Relaxed surfaces of CaBa2In2O6 (I4/mmm)

Miller indices refer to the conventional cell with roughly a = 4.1 Å, c = 20.6 Å. A slab's termination, or an adsorbate's site, needn't be the most stable one. Unless it was free, the lattice is the bulk crystal's, which may come from another functional.

A (001) slab (2 Ba, 1 Ca, 2 In and 6 O atoms), relaxed in r2SCAN:
11
Lattice="4.1242 0 0 0 4.1242 0 0 0 23.845" pbc="T T F"
O 0 0 7.921
Ba 2.062 2.062 8.196
In 0 0 10.003
O 2.062 0 10.421
O 0 2.062 10.421
Ca 2.062 2.062 11.922
O 2.062 0 13.424
O 0 2.062 13.424
In 0 0 13.842
Ba 2.062 2.062 15.649
O 0 0 15.924

A (001) slab with CO added as an adsorbate (8 Ba, 1 C, 4 Ca, 8 In and 25 O atoms), relaxed in r2SCAN with the first 24 atoms held:
46
Lattice="8.2483 0 0 0 8.2483 0 0 0 23.845" pbc="T T F"
O 0 0 6.671
O 4.124 0 6.671
O 0 4.124 6.671
O 4.124 4.124 6.671
Ba 2.062 2.062 6.946
Ba 6.186 2.062 6.946
Ba 2.062 6.186 6.946
Ba 6.186 6.186 6.946
In 0 0 8.753
In 4.124 0 8.753
In 0 4.124 8.753
In 4.124 4.124 8.753
O 2.062 0 9.171
O 6.186 0 9.171
O 0 2.062 9.171
O 4.124 2.062 9.171
O 2.062 4.124 9.171
O 6.186 4.124 9.171
O 0 6.186 9.171
O 4.124 6.186 9.171
Ca 2.062 2.062 10.672
Ca 6.186 2.062 10.672
Ca 2.062 6.186 10.672
Ca 6.186 6.186 10.672
O 2.125 4.361 12.134
O 6.264 0.292 12.168
O 3.858 1.989 12.157
O 7.961 6.126 12.157
O 6.261 3.72 12.314
O 4.524 6.128 12.274
O 0.449 1.97 12.416
O 2.102 7.786 12.407
In 0.038 8.16 12.545
In 4.168 4.052 12.577
In 0.09 4.078 12.655
In 4.197 8.199 12.656
Ba 6.256 1.954 14.537
Ba 6.165 5.93 14.499
Ba 2.304 2.124 14.593
Ba 2.149 6.091 14.608
O 4.34 0.081 14.703
O 4.142 4.048 14.676
O 0.152 4.282 14.704
O 7.96 7.858 14.714
C 0.242 0.419 15.693
O 1.251 8.189 16.254

A (001) slab with CO added as an adsorbate (8 Ba, 1 C, 4 Ca, 8 In and 25 O atoms), relaxed in r2SCAN with the first 24 atoms held:
46
Lattice="8.2483 0 0 0 8.2483 0 0 0 23.845" pbc="T T F"
O 0 0 6.671
O 4.124 0 6.671
O 0 4.124 6.671
O 4.124 4.124 6.671
Ba 2.062 2.062 6.946
Ba 6.186 2.062 6.946
Ba 2.062 6.186 6.946
Ba 6.186 6.186 6.946
In 0 0 8.753
In 4.124 0 8.753
In 0 4.124 8.753
In 4.124 4.124 8.753
O 2.062 0 9.171
O 6.186 0 9.171
O 0 2.062 9.171
O 4.124 2.062 9.171
O 2.062 4.124 9.171
O 6.186 4.124 9.171
O 0 6.186 9.171
O 4.124 6.186 9.171
Ca 2.062 2.062 10.672
Ca 6.186 2.062 10.672
Ca 2.062 6.186 10.672
Ca 6.186 6.186 10.672
O 6.186 4.114 12.145
O 4.115 6.186 12.149
O 2.06 0 12.161
O 6.188 0.003 12.197
O 0 2.059 12.164
O 4.124 2.06 12.186
O 2.06 4.124 12.189
O 0.002 6.187 12.194
In 4.126 4.126 12.572
In 8.244 4.123 12.593
In 0 8.247 12.591
In 4.124 8.244 12.592
Ba 2.056 2.052 14.409
Ba 6.19 2.108 14.396
Ba 6.152 6.148 14.442
Ba 2.105 6.194 14.396
O 0.078 0.067 14.684
O 8.187 4.065 14.669
O 4.169 4.16 14.656
O 4.058 8.197 14.668
C 7.586 7.604 16.788
O 8.193 8.237 17.513

A (001) slab with CO added as an adsorbate (8 Ba, 1 C, 4 Ca, 8 In and 25 O atoms), relaxed in r2SCAN with the first 24 atoms held:
46
Lattice="8.2483 0 0 0 8.2483 0 0 0 23.845" pbc="T T F"
O 0 0 6.671
O 4.124 0 6.671
O 0 4.124 6.671
O 4.124 4.124 6.671
Ba 2.062 2.062 6.946
Ba 6.186 2.062 6.946
Ba 2.062 6.186 6.946
Ba 6.186 6.186 6.946
In 0 0 8.753
In 4.124 0 8.753
In 0 4.124 8.753
In 4.124 4.124 8.753
O 2.062 0 9.171
O 6.186 0 9.171
O 0 2.062 9.171
O 4.124 2.062 9.171
O 2.062 4.124 9.171
O 6.186 4.124 9.171
O 0 6.186 9.171
O 4.124 6.186 9.171
Ca 2.062 2.062 10.672
Ca 6.186 2.062 10.672
Ca 2.062 6.186 10.672
Ca 6.186 6.186 10.672
O 6.204 0.346 12.242
O 3.79 2.043 12.228
O 2.076 4.467 12.232
O 7.899 6.171 12.247
O 0.387 2.042 12.29
O 6.203 3.742 12.28
O 4.502 6.169 12.273
O 2.073 7.854 12.295
In 0.017 4.109 12.647
In 4.134 4.104 12.627
In 0.011 8.231 12.641
In 4.138 8.235 12.646
Ba 6.159 2.031 14.485
Ba 2.097 2.078 14.526
Ba 2.087 6.125 14.488
Ba 6.205 6.16 14.498
O 4.19 0.029 14.718
O 4.092 4.086 14.707
O 0.06 4.161 14.719
O 8.18 8.183 14.731
C 0.674 0.509 16.828
O 0.079 8.076 17.521

A (001) slab (8 Ba, 4 Ca, 8 In and 24 O atoms), relaxed in r2SCAN with the first 24 atoms held:
44
Lattice="8.2483 0 0 0 8.2483 0 0 0 23.845" pbc="T T F"
O 0 0 6.671
O 4.124 0 6.671
O 0 4.124 6.671
O 4.124 4.124 6.671
Ba 2.062 2.062 6.946
Ba 6.186 2.062 6.946
Ba 2.062 6.186 6.946
Ba 6.186 6.186 6.946
In 0 0 8.753
In 4.124 0 8.753
In 0 4.124 8.753
In 4.124 4.124 8.753
O 2.062 0 9.171
O 6.186 0 9.171
O 0 2.062 9.171
O 4.124 2.062 9.171
O 2.062 4.124 9.171
O 6.186 4.124 9.171
O 0 6.186 9.171
O 4.124 6.186 9.171
Ca 2.062 2.062 10.672
Ca 6.186 2.062 10.672
Ca 2.062 6.186 10.672
Ca 6.186 6.186 10.672
O 6.189 0.349 12.246
O 2.064 4.474 12.246
O 0.37 2.048 12.268
O 3.759 2.048 12.262
O 6.188 3.739 12.28
O 4.494 6.172 12.267
O 7.884 6.172 12.26
O 2.064 7.864 12.28
In 0.004 4.111 12.649
In 4.125 4.111 12.649
In 0.001 8.235 12.649
In 4.128 8.236 12.649
Ba 6.189 2.032 14.488
Ba 2.072 2.054 14.489
Ba 2.065 6.155 14.488
Ba 6.196 6.179 14.488
O 4.154 0.001 14.726
O 0.029 4.127 14.726
O 4.092 4.11 14.726
O 8.217 8.233 14.726
